Relaxed point defects in Ga4Se4Sb3 (P312)

Each is one defect in a periodic cell, named by the atoms that it adds and removes. Nearby atoms may have rearranged, and its site needn't be the most stable one. Unless it was free, the lattice is the bulk crystal's, which may come from another functional.

Sb in place of one Se atom (Ga24Sb19Se23, charge -3), loosely relaxed in r2SCAN+rVV10:
66
Lattice="11.0869 6.401 0 0 12.802 0 0 0 13.6675" pbc="T T T"
Ga 7.349 6.638 1.019
Ga 9.055 9.561 1.043
Ga 5.135 9.927 1.09
Ga 11.071 6.402 1.199
Ga 3.679 6.481 1.212
Ga 11.049 12.871 1.192
Ga 9.243 16.061 1.186
Ga 1.86 9.523 1.271
Ga 7.302 12.792 1.299
Ga 1.872 3.185 1.365
Ga 5.443 3.165 1.39
Ga 3.748 12.897 1.497
Se 5.612 5.446 2.263
Se 9.131 5.435 2.288
Se 10.924 8.564 2.294
Se 7.206 8.678 2.291
Se 9.237 11.679 2.289
Se 1.79 5.433 2.372
Se 1.782 11.671 2.403
Se 7.465 14.97 2.394
Se 11.013 14.963 2.451
Se 3.638 8.491 2.56
Se 5.595 11.839 2.73
Sb 3.625 2.222 3.005
Sb 6.191 14.94 5.932
Sb 2.45 4.355 5.961
Sb 6.194 6.461 6.025
Sb 9.841 8.571 6.037
Sb 2.456 12.786 5.966
Sb 9.878 12.837 6.049
Sb 9.875 17.072 5.95
Sb 2.456 8.576 6.093
Sb 6.221 10.664 6.095
Sb 1.287 2.167 7.515
Sb 4.935 4.271 7.503
Sb 4.917 12.859 7.539
Sb 8.665 6.402 7.595
Sb 4.939 8.547 7.646
Sb 1.178 10.713 7.62
Sb 8.623 15.002 7.565
Sb 1.236 6.442 7.651
Sb 8.678 10.696 7.666
Se 7.627 8.419 10.661
Se 0.047 8.501 11.229
Se 3.651 8.466 11.156
Se 9.31 18.051 11.205
Se 0.095 2.093 11.289
Se 1.869 5.22 11.325
Se 5.549 5.272 11.328
Se 5.584 11.594 11.302
Se 9.237 11.756 11.293
Se 1.961 11.699 11.411
Se 3.752 14.808 11.411
Se 7.37 14.891 11.367
Ga 7.439 6.547 12.24
Ga 9.155 9.49 12.25
Ga 0.031 6.386 12.442
Ga 3.694 6.418 12.444
Ga 5.766 9.238 12.402
Ga 0.023 12.745 12.447
Ga 9.291 15.957 12.436
Ga 1.936 9.514 12.5
Ga 7.334 12.718 12.519
Ga 1.914 3.109 12.593
Ga 5.535 15.953 12.614
Ga 3.853 12.609 12.713

Se in place of one Ga atom (Ga23Sb18Se25, charge -1), relaxed in r2SCAN+rVV10:
66
Lattice="11.0869 6.401 0 0 12.802 0 0 0 13.6675" pbc="T T T"
Se 3.561 12.129 0.493
Ga 7.344 12.71 1.084
Ga 5.571 9.527 1.174
Ga 3.66 6.302 1.283
Ga 7.331 6.346 1.273
Ga 9.233 9.455 1.258
Ga 11.009 12.697 1.261
Ga 9.241 15.888 1.295
Ga 2.011 3.012 1.411
Ga 1.776 9.618 1.434
Ga 5.392 15.83 1.368
Ga 0.131 12.587 1.51
Se 5.294 11.792 2.133
Se 5.517 5.239 2.442
Se 1.776 5.262 2.428
Se 3.737 8.469 2.388
Se 9.106 11.607 2.387
Se 7.372 14.774 2.372
Se 9.135 18.044 2.438
Se 0.014 2.045 2.456
Se 7.366 8.478 2.481
Se 11.022 14.759 2.513
Se 3.72 14.907 2.766
Se 1.598 11.436 2.982
Sb 6.136 10.989 5.742
Sb 2.39 8.84 5.909
Sb 6.155 15.303 5.907
Sb 2.456 4.586 6.02
Sb 6.194 6.69 5.966
Sb 9.858 8.834 6.035
Sb 9.851 13.113 5.955
Sb 2.355 13.187 5.96
Sb 9.852 17.386 6.021
Sb 4.908 8.905 7.387
Sb 8.501 11.003 7.446
Sb 4.921 13.103 7.357
Sb 1.246 10.978 7.537
Sb 8.594 15.235 7.53
Sb 1.219 2.496 7.641
Sb 4.938 4.579 7.553
Sb 1.204 6.732 7.567
Sb 8.611 6.709 7.614
Se 5.782 11.502 10.921
Se 7.465 8.384 11.224
Se 3.757 14.921 11.159
Se 0.051 8.425 11.326
Se 1.828 11.603 11.255
Se 9.354 11.587 11.26
Se 7.417 14.887 11.308
Se 1.906 5.173 11.37
Se 5.6 5.218 11.371
Se 3.677 8.448 11.375
Se 9.342 18.043 11.43
Se 0.087 1.969 11.466
Ga 3.934 12.646 11.892
Ga 7.448 12.672 12.318
Ga 5.624 9.51 12.395
Ga 0.046 6.291 12.509
Ga 3.737 6.294 12.534
Ga 7.439 6.32 12.525
Ga 9.257 9.463 12.499
Ga 9.296 15.876 12.537
Ga 1.964 3.043 12.62
Ga 1.852 9.54 12.636
Ga 5.542 15.869 12.577
Ga 0.119 12.653 12.711

Se in place of one Ga atom (Ga23Sb18Se25, charge -3), relaxed in r2SCAN+rVV10:
66
Lattice="11.0869 6.401 0 0 12.802 0 0 0 13.6675" pbc="T T T"
Se 3.593 12.909 0.349
Ga -0.001 6.404 1.231
Ga 7.389 6.419 1.227
Ga 3.697 6.412 1.257
Ga 9.246 9.578 1.261
Ga 1.83 9.8 1.341
Ga 5.57 9.841 1.345
Ga 0.234 12.669 1.348
Ga 7.217 12.697 1.304
Ga 5.331 15.86 1.344
Ga 9.252 16.005 1.253
Ga 2.092 3.068 1.362
Se 0.062 2.107 2.344
Se 3.72 8.583 2.343
Se 7.378 14.918 2.332
Se 5.559 5.332 2.371
Se 1.835 5.357 2.395
Se 9.222 5.355 2.38
Se 7.395 8.525 2.432
Se 9.249 11.725 2.378
Se 11.073 14.904 2.427
Se 5.657 11.724 2.782
Se 3.718 2.328 2.931
Se 1.682 11.593 2.879
Sb 2.445 12.828 5.95
Sb 6.165 14.925 5.917
Sb 9.84 17.031 5.911
Sb 2.439 4.28 5.993
Sb 6.16 6.424 5.998
Sb 2.491 8.468 5.964
Sb 9.848 8.527 5.982
Sb 6.142 10.594 6.019
Sb 9.867 12.793 6.01
Sb 4.937 4.249 7.518
Sb 8.648 6.369 7.535
Sb 1.222 10.628 7.463
Sb 4.921 12.817 7.507
Sb 8.6 14.938 7.544
Sb 1.218 2.143 7.573
Sb 1.226 6.418 7.61
Sb 4.89 8.477 7.647
Sb 8.626 10.651 7.581
Se 3.703 2.311 10.917
Se 5.684 11.643 10.972
Se 1.708 11.658 10.967
Se 5.548 5.326 11.34
Se 0.012 8.54 11.306
Se 7.394 8.541 11.304
Se 9.243 11.741 11.334
Se 9.268 18.143 11.343
Se 0.062 2.105 11.446
Se 1.86 5.303 11.35
Se 3.697 8.593 11.425
Se 7.344 14.923 11.406
Ga 3.693 12.824 11.779
Ga 5.397 3.128 12.536
Ga 0.01 6.409 12.497
Ga 3.698 6.408 12.515
Ga 7.398 6.411 12.493
Ga 9.242 9.594 12.513
Ga 1.827 9.744 12.537
Ga 5.576 9.738 12.541
Ga 7.283 12.728 12.514
Ga 9.245 16 12.505
Ga 2.021 3.114 12.559
Ga 0.147 12.713 12.56

Se in place of one Ga atom (Ga23Sb18Se25, charge -5), loosely relaxed in r2SCAN+rVV10:
66
Lattice="11.0869 6.401 0 0 12.802 0 0 0 13.6675" pbc="T T T"
Ga 0.038 6.388 1.269
Ga 3.694 6.374 1.289
Ga 7.355 6.433 1.271
Ga 9.315 9.559 1.28
Ga 1.855 9.788 1.296
Ga 5.598 9.79 1.254
Ga 0.232 12.715 1.346
Ga 7.262 12.743 1.28
Ga 9.207 16.007 1.285
Ga 5.377 15.9 1.492
Ga 2.089 3.191 1.568
Se 3.746 8.586 2.313
Se 9.238 5.38 2.386
Se 0.007 8.545 2.395
Se 7.408 8.574 2.429
Se 9.244 11.717 2.394
Se 5.429 11.825 2.427
Se 0.054 2.094 2.479
Se 5.559 5.403 2.518
Se 7.439 14.886 2.487
Se 1.839 5.471 2.604
Se 1.826 11.656 2.727
Se 3.735 2.308 3.086
Sb 6.073 10.595 5.776
Sb 2.339 8.472 5.86
Sb 6.109 6.449 6.041
Sb 2.34 12.893 6.023
Sb 9.725 12.873 6.028
Sb 6.047 14.962 6.029
Sb 9.676 17.114 6.025
Sb 2.33 4.232 6.12
Sb 9.752 8.563 6.069
Sb 1.145 10.62 7.427
Sb 4.776 8.608 7.475
Sb 8.414 10.723 7.527
Sb 4.843 4.289 7.611
Sb 1.106 6.457 7.604
Sb 4.831 12.806 7.552
Sb 8.493 14.984 7.642
Sb 8.532 6.459 7.667
Sb 1.125 2.126 7.76
Se 3.802 14.692 9.699
Se 1.648 11.557 10.913
Se 5.743 11.574 10.97
Se 1.891 5.278 11.325
Se 5.537 5.346 11.349
Se 7.515 8.501 11.335
Ga 3.678 12.927 11.259
Se 3.697 8.546 11.403
Se 9.279 11.734 11.376
Se 11.023 14.913 11.387
Se 9.268 18.14 11.413
Se 7.111 14.994 11.498
Se 0.367 2.171 11.584
Ga 0.103 6.336 12.514
Ga 3.664 6.361 12.516
Ga 7.369 6.375 12.527
Ga 9.413 9.563 12.526
Ga 1.819 9.696 12.502
Ga 5.618 9.654 12.473
Ga 7.291 12.772 12.493
Ga 9.118 15.981 12.539
Ga 0.236 12.742 12.561
Ga 5.004 3.185 12.68
Ga 2.54 2.951 12.819
Se 3.446 13.346 13.524

Se in place of one Ga atom (Ga23Sb18Se25, charge -2, atomic moments summing to 0.6 μB), loosely relaxed in r2SCAN+rVV10:
66
Lattice="11.0869 6.401 0 0 12.802 0 0 0 13.6675" pbc="T T T"
Se 3.515 12.41 0.463
Ga 7.365 6.337 1.242
Ga 11.05 12.704 1.247
Ga 3.685 6.299 1.267
Ga 9.249 9.45 1.275
Ga 5.582 9.633 1.257
Ga 7.308 12.624 1.25
Ga 9.262 15.889 1.271
Ga 2.065 2.985 1.388
Ga 1.851 9.701 1.361
Ga 0.2 12.559 1.411
Ga 5.399 15.788 1.377
Se 0.057 2.001 2.391
Se 1.808 5.249 2.393
Se 5.552 5.237 2.403
Se 3.742 8.47 2.353
Se 9.219 11.593 2.417
Se 7.407 14.788 2.377
Se 11.073 14.789 2.444
Se 9.181 18.051 2.381
Se 7.391 8.441 2.468
Se 5.482 11.695 2.493
Se 3.737 2.185 2.859
Se 1.599 11.438 2.968
Sb 2.417 8.82 5.903
Sb 6.163 10.957 5.855
Sb 2.375 13.19 5.906
Sb 6.154 15.294 5.908
Sb 9.809 17.375 5.949
Sb 2.434 4.595 6.01
Sb 6.16 6.713 5.973
Sb 9.849 8.86 6.006
Sb 9.845 13.132 5.994
Sb 4.906 13.117 7.395
Sb 4.922 4.583 7.547
Sb 4.887 8.877 7.476
Sb 1.213 10.981 7.466
Sb 8.565 11.001 7.523
Sb 1.209 2.481 7.607
Sb 8.616 6.719 7.562
Sb 1.21 6.755 7.587
Sb 8.584 15.264 7.558
Se 5.72 11.529 10.976
Se 1.751 11.555 11.044
Se 3.738 14.923 11.069
Se 0.039 8.413 11.314
Se 7.431 8.409 11.262
Se 9.289 11.588 11.315
Se 1.876 5.17 11.359
Se 5.573 5.194 11.367
Se 3.695 8.45 11.392
Se 7.381 14.813 11.376
Se 9.291 18.021 11.382
Se 0.075 1.969 11.451
Ga 3.77 12.638 11.877
Ga 0.022 6.284 12.505
Ga 3.713 6.283 12.521
Ga 7.414 6.312 12.504
Ga 9.255 9.453 12.518
Ga 5.6 9.558 12.469
Ga 7.367 12.62 12.462
Ga 9.273 15.862 12.519
Ga 1.989 3.011 12.587
Ga 1.849 9.6 12.564
Ga 0.142 12.6 12.608
Ga 5.483 15.827 12.574

Se in place of one Ga atom (Ga23Sb18Se25, charge -4, atomic moments summing to 0.6 μB), relaxed in r2SCAN+rVV10:
66
Lattice="11.0869 6.401 0 0 12.802 0 0 0 13.6675" pbc="T T T"
Ga 7.382 6.425 1.231
Ga 5.331 3.079 1.339
Ga 0.019 6.399 1.262
Ga 3.691 6.398 1.265
Ga 9.288 9.565 1.283
Ga 1.849 9.783 1.305
Ga 5.591 9.782 1.259
Ga 0.236 12.708 1.332
Ga 7.258 12.726 1.265
Ga 9.227 16.021 1.257
Ga 2.034 3.251 1.57
Se 3.741 8.585 2.323
Se 5.564 5.351 2.405
Se 9.238 5.378 2.381
Se 7.394 8.55 2.426
Se 9.237 11.724 2.395
Se 7.391 14.914 2.375
Se 11.081 14.945 2.399
Se 0.04 2.094 2.46
Se 5.453 11.806 2.45
Se 1.836 5.499 2.592
Se 1.808 11.651 2.739
Se 3.735 2.328 2.978
Sb 2.364 8.479 5.926
Sb 6.076 6.469 6.01
Sb 6.048 10.667 5.961
Sb 2.343 12.891 6
Sb 6.047 14.974 6.047
Sb 9.684 17.07 5.966
Sb 2.338 4.266 6.109
Sb 9.731 8.564 6.057
Sb 9.739 12.841 6.073
Sb 1.114 10.642 7.431
Sb 4.843 4.318 7.613
Sb 8.52 6.408 7.603
Sb 1.118 6.456 7.645
Sb 4.788 8.577 7.563
Sb 8.47 10.7 7.609
Sb 4.802 12.843 7.587
Sb 8.508 14.979 7.642
Sb 1.092 2.14 7.687
Se 3.863 14.949 10.246
Se 1.689 11.579 10.919
Se 5.732 11.588 10.995
Se 1.904 5.229 11.34
Se 5.541 5.341 11.314
Se 7.492 8.494 11.304
Se -0.001 8.497 11.356
Se 3.706 8.542 11.382
Se 9.298 11.713 11.36
Ga 3.693 12.89 11.42
Se 7.244 14.961 11.449
Se 9.293 18.121 11.356
Se 0.279 2.146 11.56
Ga 5.058 3.105 12.476
Ga 0.112 6.329 12.508
Ga 3.674 6.36 12.499
Ga 7.401 6.355 12.489
Ga 5.617 9.636 12.476
Ga 9.361 9.552 12.53
Ga 1.847 9.694 12.503
Ga 0.206 12.725 12.544
Ga 7.338 12.756 12.484
Ga 9.197 15.973 12.513
Ga 2.394 2.922 12.813
Se 3.392 13.38 13.645

Se in place of one Sb atom (Ga24Sb17Se25, charge -1), relaxed in r2SCAN+rVV10:
66
Lattice="11.0869 6.401 0 0 12.802 0 0 0 13.6675" pbc="T T T"
Ga 1.848 3.186 1.178
Ga 3.686 6.391 1.195
Ga 7.377 6.404 1.19
Ga 1.826 9.594 1.224
Ga 5.544 9.581 1.203
Ga 9.209 9.572 1.191
Ga 0.001 12.782 1.212
Ga 3.68 12.798 1.177
Ga 7.377 12.788 1.154
Ga 11.073 12.801 1.204
Ga 5.516 15.973 1.165
Ga 9.245 15.992 1.19
Se 7.387 14.921 2.344
Se -0.001 2.129 2.369
Se 1.832 5.324 2.374
Se 5.533 5.298 2.363
Se 9.214 5.331 2.377
Se 3.694 8.522 2.391
Se 7.379 8.517 2.423
Se 1.853 11.73 2.414
Se 5.531 11.736 2.36
Se 9.21 11.71 2.358
Se 3.681 14.919 2.392
Se 11.07 14.924 2.423
Sb 9.866 12.802 5.949
Sb 6.092 14.957 5.869
Sb 2.47 4.272 5.965
Sb 6.175 6.52 5.971
Sb 9.977 17.108 5.973
Sb 9.979 8.541 6.113
Sb 2.405 8.678 6.056
Sb 6.106 10.814 6.14
Se 2.523 12.878 7.409
Sb 8.559 14.983 7.391
Sb 4.965 4.318 7.454
Sb 1.246 6.429 7.498
Sb 8.636 6.393 7.545
Sb 4.902 8.594 7.589
Sb 8.645 10.703 7.572
Sb 1.227 2.485 7.846
Sb 0.997 10.418 7.826
Sb 5.316 13.061 7.829
Se 1.838 5.318 11.242
Se 5.535 5.333 11.24
Se 7.37 8.518 11.2
Se 5.524 11.688 11.241
Se 9.242 11.722 11.243
Se 3.675 14.92 11.186
Se 7.376 14.931 11.22
Se 11.071 14.908 11.228
Se 9.23 18.114 11.247
Se 3.661 8.526 11.262
Se 11.053 8.507 11.266
Se 1.83 11.716 11.259
Ga 1.844 3.182 12.412
Ga 3.681 6.386 12.436
Ga 7.381 6.401 12.424
Ga 5.536 9.566 12.439
Ga 9.198 9.58 12.429
Ga 3.681 12.8 12.411
Ga 7.376 12.791 12.394
Ga 11.077 12.795 12.444
Ga 5.514 15.979 12.4
Ga 9.233 15.98 12.427
Ga 1.808 9.583 12.454
Ga 11.069 19.177 12.455

Se in place of one Sb atom (Ga24Sb17Se25, charge -3), loosely relaxed in r2SCAN+rVV10:
66
Lattice="11.0869 6.401 0 0 12.802 0 0 0 13.6675" pbc="T T T"
Ga 7.343 6.609 1.025
Ga 9.077 9.546 1.056
Ga 5.143 9.905 1.148
Ga 1.834 3.191 1.171
Ga 5.507 3.189 1.199
Ga 3.684 6.471 1.161
Ga 0.003 12.784 1.197
Ga 11.075 12.825 1.201
Ga 9.24 16.057 1.189
Ga 1.878 9.549 1.311
Ga 3.789 12.766 1.337
Ga 7.301 12.784 1.272
Se 5.581 5.38 2.243
Se 1.84 5.334 2.336
Se 9.15 5.43 2.302
Se 11.007 8.56 2.279
Se 7.224 8.656 2.315
Se 9.231 11.668 2.286
Se 3.651 2.193 2.442
Se 1.839 11.734 2.44
Se 11.017 14.939 2.447
Se 7.409 14.978 2.356
Se 3.62 8.43 2.585
Se 5.578 11.949 2.758
Sb 2.454 4.309 5.947
Sb 9.835 12.804 5.918
Sb 6.037 14.942 5.856
Sb 9.967 17.113 5.943
Sb 6.166 6.534 5.973
Sb 9.968 8.538 6.137
Sb 2.368 8.752 6.128
Sb 6.109 10.806 6.216
Sb 8.519 14.991 7.35
Sb 4.944 4.324 7.449
Se 2.508 12.896 7.436
Sb 1.206 6.451 7.494
Sb 8.633 6.372 7.552
Sb 4.884 8.582 7.64
Sb 8.67 10.712 7.602
Sb 1.235 2.512 7.848
Sb 0.92 10.484 7.886
Sb 5.324 13.073 7.867
Se 7.614 8.417 10.707
Se 3.628 8.473 11.142
Se 1.858 5.239 11.234
Se 9.305 18.025 11.204
Se 0.057 2.046 11.264
Se 5.557 5.292 11.254
Se 0.055 8.485 11.278
Se 5.598 11.511 11.316
Se 9.251 11.738 11.298
Se 3.76 14.807 11.269
Se 7.404 14.859 11.297
Se 1.943 11.674 11.384
Ga 7.44 6.523 12.245
Ga 9.152 9.48 12.264
Ga 1.913 3.111 12.422
Ga 3.687 6.405 12.389
Ga 0.017 12.714 12.447
Ga 9.282 15.94 12.441
Ga 5.554 15.952 12.444
Ga 0.045 6.362 12.451
Ga 5.726 9.149 12.454
Ga 1.943 9.517 12.532
Ga 7.336 12.702 12.493
Ga 3.851 12.644 12.566

One interstitial Ga atom (Ga65Sb48Se64, charge +1), relaxed in r2SCAN+rVV10:
177
Lattice="-11.0869 -6.401 -13.6675 -11.0869 -6.401 13.6675 -18.4781 6.401 0" pbc="T T T"
Ga -11.086 -6.399 -12.569
Ga -20.341 -3.213 -12.454
Se -12.926 -7.452 -11.34
Se -18.468 -4.265 -11.279
Se -27.735 -1.071 -11.339
Se -24.03 -1.058 -11.279
Se -22.176 -4.268 -11.228
Se -14.784 -4.266 -11.228
Ga -29.555 -0.038 -9.027
Sb -23.397 -6.389 -7.62
Sb -16.022 -6.407 -7.623
Sb -27.088 -4.274 -7.617
Sb -19.701 -4.272 -7.622
Sb -23.368 -2.134 -7.609
Sb -16.025 -2.123 -7.61
Sb -19.698 0.013 -7.616
Sb -23.378 2.154 -7.62
Sb -12.353 -4.213 -7.542
Sb -30.825 -2.213 -7.538
Sb -27.018 0.002 -7.537
Sb -17.253 -8.547 -6.054
Sb -20.936 -6.39 -6.048
Sb -13.576 -6.398 -6.038
Sb -32.088 -4.377 -6.006
Sb -24.615 -4.254 -6.046
Sb -17.238 -4.266 -6.044
Sb -9.831 -4.237 -6.03
Sb -28.322 -2.153 -6.025
Sb -20.91 -2.134 -6.038
Sb -13.595 -2.065 -6.001
Sb -24.523 0.028 -6
Sb -17.249 0.024 -6.036
Sb -20.913 2.158 -6.047
Se -36.951 -4.267 -2.453
Se -18.477 2.125 -2.457
Se -22.184 -10.646 -2.429
Se -31.405 -7.464 -2.401
Se -27.713 -7.481 -2.396
Se -24.014 -7.457 -2.403
Se -20.32 -7.475 -2.405
Se -16.619 -7.46 -2.4
Se -33.269 -4.268 -2.393
Se -29.564 -4.271 -2.445
Se -25.88 -4.268 -2.4
Se -22.175 -4.274 -2.448
Se -18.489 -4.266 -2.397
Se -14.779 -4.269 -2.445
Se -11.097 -4.264 -2.397
Se -31.407 -1.08 -2.4
Se -27.707 -1.061 -2.396
Se -24.02 -1.085 -2.397
Se -20.321 -1.063 -2.396
Se -16.625 -1.082 -2.395
Se -12.925 -1.058 -2.392
Se -9.235 -1.08 -2.399
Se -5.538 -1.062 -2.404
Se -25.869 2.131 -2.444
Se -22.188 2.128 -2.409
Se -14.79 2.132 -2.404
Ga -27.705 -9.616 -1.223
Ga -24.041 -9.603 -1.237
Ga -20.311 -9.61 -1.239
Ga -16.644 -9.603 -1.221
Ga -36.942 -6.386 -1.239
Ga -33.258 -6.407 -1.216
Ga -29.563 -6.389 -1.221
Ga -25.869 -6.4 -1.216
Ga -22.167 -6.388 -1.222
Ga -18.476 -6.402 -1.217
Ga -14.773 -6.386 -1.221
Ga -31.397 -3.212 -1.219
Ga -27.732 -3.209 -1.22
Ga -24.01 -3.222 -1.219
Ga -20.347 -3.211 -1.221
Ga -16.616 -3.218 -1.219
Ga -12.951 -3.206 -1.217
Ga -9.227 -3.213 -1.219
Ga -5.557 -3.207 -1.226
Ga -29.563 -0.001 -1.217
Ga -25.862 0.013 -1.218
Ga -22.178 -0.004 -1.217
Ga -18.476 0.01 -1.223
Ga -14.783 0 -1.213
Ga -11.077 0.016 -1.216
Ga -7.392 -0.002 -1.217
Ga -3.693 0.017 -1.239
Ga -20.314 3.179 -1.242
Ga -16.646 3.19 -1.238
Ga -12.924 3.185 -1.222
Ga -27.707 -9.601 1.21
Ga -24.058 -9.603 1.197
Ga -20.281 -9.595 1.195
Ga -36.932 -6.368 1.195
Ga -33.254 -6.4 1.21
Ga -29.573 -6.385 1.213
Ga -25.872 -6.398 1.211
Ga -22.175 -6.387 1.21
Ga -18.47 -6.401 1.208
Ga -14.781 -6.385 1.212
Ga -11.085 -6.401 1.208
Ga -35.11 -3.206 1.212
Ga -31.391 -3.202 1.213
Ga -27.728 -3.216 1.212
Ga -24.007 -3.21 1.214
Ga -20.34 -3.22 1.212
Ga -16.609 -3.211 1.212
Ga -12.946 -3.213 1.216
Ga -9.223 -3.206 1.213
Ga -25.873 0.011 1.213
Ga -22.178 -0.009 1.209
Ga -18.484 0.003 1.211
Ga -14.782 -0.005 1.212
Ga -11.087 0.014 1.216
Ga -7.396 0 1.207
Ga -3.726 0.036 1.196
Ga -24.035 3.185 1.206
Ga -20.303 3.161 1.192
Ga -16.646 3.151 1.197
Ga -12.918 3.193 1.21
Se -22.159 -10.683 2.333
Se -31.415 -7.481 2.396
Se -27.727 -7.46 2.391
Se -24.023 -7.484 2.389
Se -20.33 -7.465 2.387
Se -16.627 -7.479 2.394
Se -12.94 -7.46 2.391
Se -36.952 -4.267 2.438
Se -33.246 -4.263 2.391
Se -29.564 -4.269 2.438
Se -25.859 -4.266 2.396
Se -22.174 -4.273 2.439
Se -18.467 -4.266 2.39
Se -14.78 -4.27 2.44
Se -11.074 -4.266 2.391
Se -27.72 -1.08 2.388
Se -24.031 -1.064 2.394
Se -20.33 -1.083 2.389
Se -16.64 -1.064 2.391
Se -12.936 -1.078 2.394
Se -9.244 -1.061 2.395
Se -5.544 -1.078 2.385
Se -25.867 2.132 2.434
Se -22.159 2.136 2.384
Se -18.48 2.125 2.442
Se -14.775 2.137 2.392
Sb -19.692 -8.527 6.047
Sb -15.998 -6.388 6.04
Sb -27.102 -4.263 6.049
Sb -19.706 -4.278 6.034
Sb -12.318 -4.251 6.036
Sb -30.784 -2.121 6.033
Sb -23.402 -2.143 6.046
Sb -16.004 -2.133 6.037
Sb -8.622 -2.139 6.042
Sb -27.103 0.001 6.034
Sb -19.704 -0.031 6.046
Sb -23.431 2.109 6.041
Sb -23.407 -6.381 6.062
Sb -17.237 -8.52 7.619
Sb -20.939 -6.389 7.621
Sb -13.54 -6.379 7.609
Sb -17.238 -4.256 7.61
Sb -9.849 -4.264 7.61
Sb -24.637 -4.249 7.632
Sb -20.947 -2.158 7.617
Sb -28.334 -2.128 7.615
Sb -13.549 -2.121 7.614
Sb -24.654 -0.01 7.618
Sb -17.245 0.002 7.615
Se -22.175 -4.271 11.223
Se -14.783 -4.267 11.21
Se -31.426 -1.092 11.238
Se -27.688 -1.071 11.24
Se -18.49 -4.266 11.27
Se -24.011 -1.084 11.262
Ga -20.345 -3.208 12.447
Ga -29.563 -0.001 12.358
